Relaxed point defects in HoNi2Al5 (Immm)

Each is one defect in a periodic cell, named by the atoms that it adds and removes. Nearby atoms may have rearranged, and its site needn't be the most stable one. Unless it was free, the lattice is the bulk crystal's, which may come from another functional.

One interstitial Zn atom (Al40Ho8Ni16Zn), relaxed in r2SCAN with the lattice free:
65
Lattice="-7.8464 7.1114 0 0 -7.1114 9.3252 15.6929 -14.2228 18.6505" pbc="T T T"
Al -5.882 4.875 1.471
Ni -3.903 3.531 2.278
Ni -1.932 0.012 2.36
Al -3.911 1.316 3.142
Al -0.006 -1.366 3.182
Ho -5.882 3.49 4.557
Al -1.959 -0.01 4.658
Al -0.057 -1.344 6.117
Al -3.944 1.312 6.099
Ni -0.015 -3.59 6.98
Ni 3.943 -3.59 6.98
Ni -1.987 0.012 6.955
Al 1.964 -2.401 7.429
Al 1.964 -4.968 7.846
Al -1.935 -2.197 7.857
Al -3.881 -3.539 9.32
Al 0.134 -3.401 9.32
Ho -3.959 -0.068 9.32
Al 1.964 -4.968 10.795
Al -1.867 -4.851 10.82
Al -1.935 -2.197 10.783
Al 1.964 -2.401 11.212
Ni 1.964 -7.158 11.726
Ni 5.86 -7.099 11.686
Ni -0.015 -3.59 11.66
Ni 3.943 -3.59 11.66
Al 3.934 -8.477 12.507
Al 7.79 -8.455 12.524
Al 0.026 -5.799 12.541
Al 3.902 -5.799 12.541
Al 1.964 -7.151 14.032
Al 5.887 -7.122 13.983
Ho -1.959 -3.612 13.983
Ho 9.81 -10.733 14.083
Al 3.985 -8.455 15.442
Al 7.84 -8.477 15.459
Al -0.007 -5.796 15.499
Al 3.935 -5.796 15.499
Ni 1.964 -7.141 16.347
Ni 5.915 -7.099 16.28
Ni 7.831 -10.691 16.362
Ni 11.79 -10.691 16.362
Al 5.795 -11.963 17.145
Al 9.81 -12.008 17.194
Al 5.863 -9.308 17.183
Al 9.81 -9.348 17.169
Ho 7.513 -13.854 18.645
Ho 12.108 -13.854 18.645
Al 7.809 -10.65 18.645
Al 3.794 -10.512 18.645
Zn 1.964 -8.06 18.645
Ho 7.887 -7.18 18.645
Al 5.795 -11.963 20.146
Al 9.81 -12.008 20.097
Al 5.863 -9.308 20.108
Ni 9.81 -14.252 20.944
Ni 7.831 -10.691 20.928
Al 11.831 -15.567 21.849
Al 7.839 -12.907 21.792
Al 9.81 -14.262 23.259
Ho 5.887 -10.724 23.308
Al 7.872 -12.911 24.749
Al 11.78 -15.588 24.784
Ni 9.81 -14.269 25.565
Al 13.825 -19.074 26.47
